Computed properties of Cs2SnTeO6 (R3)

Cs2SnTeO6 was built from K2SnTeO6 (R3; itself a constructed crystal) by replacing K by Cs.

How was it computed?
Our DFT code relaxed the cell in r2SCAN, with our DFT code's soft PAW datasets, plane waves to 500 eV, Gaussian smearing of 0.02 eV. That geometry also served for the hybrid HSE06 (our DFT code). A copy was also relaxed with PBEsol (our DFT code).

Computing times, on virtual CPUs of a shared AMD EPYC server
Method | k-points | One run
r2SCAN (our DFT code) | 6×6×6 | 1.7 min on 1 CPU
PBEsol (our DFT code) | 6×6×6 | 54 s on 1 CPU
r2SCAN+D3(BJ) (our DFT code) | 6×6×6 | 72 s on 1 CPU
TASK (VASP) | 6×6×6 | not given
HSE06 (our DFT code) | 3×3×3 | 57 s on 1 CPU
HSE06+BSE (VASP) | 5×5×5 | not given
One run is the wall time to compute the 10-atom cell from scratch, at fixed geometry with those k-points, plus any analysis of its bands, orbitals and charges, which differs between methods. The time of a method with +BSE in its name includes its semilocal bands and screening, but not the run whose gap it borrows.

Spin-orbit coupling is left out of the properties listed below, though the crystal holds Te.

Where are the atoms?
{"space_group": "R3 (No. 146, hexagonal axes)", "abc_angstrom": [5.48, 5.48, 22.823], "angles": [90, 90, 120], "sites": [["O", "9b", 0.4123, 0.0191, 0.1904], ["O", "9b", 0.6059, 0.0175, 0.0908], ["Cs", "3a", 0, 0, 0.0167], ["Cs", "3a", 0, 0, 0.2639], ["Sn", "3a", 0, 0, 0.4742], ["Te", "3a", 0, 0, 0.807]]}

What is known of its stability?
At 0 K, r2SCAN finds no imaginary vibration at the zone centre.

What does the calculation predict?
Band gap (eV): r2SCAN gives 3.15, HSE06 gives 4.16, PBEsol gives 2.51
Formation energy (eV/atom): r2SCAN gives −1.602, PBEsol gives −1.529
Volume per atom (Å³): r2SCAN gives 19.78, PBEsol gives 19.17
Mean static permittivity: r2SCAN gives 7.1, PBEsol gives 8.1
Bulk modulus (GPa): PBEsol gives 31
Harmonic-mean electron mass (m_e): r2SCAN gives 0.464, PBEsol gives 0.468

In r2SCAN the gap is indirect; the valence edge is mainly O p. TASK in the program VASP disagrees on the harmonic-mean electron mass, giving 0.665 m_e. Excitons were added by the Bethe-Salpeter equation (HSE06+BSE, in VASP), on PBEsol bands moved rigidly to the gap of HSE06. In tests, such excitons' binding energies lay up to 35% above those of published calculations. The ions are held still. In a polar crystal their screening weakens the real binding, at times severalfold if it is well under 1 eV. The equation's k-mesh and limited bands can put its refractive index 5% off, or 10% near the absorption edge. HSE06's gap is often 1 to 3 eV too narrow in a wide-gap crystal, and about 1 eV in a thin film, which puts the excitons too low by as much, and an index up to 15% too high. In HSE06+BSE, the lowest direct exciton's binding energy is 0.92 eV and the mean refractive index at 589 nm is 1.89. The binding energy counts from the smallest direct gap, and that exciton is dark or weak.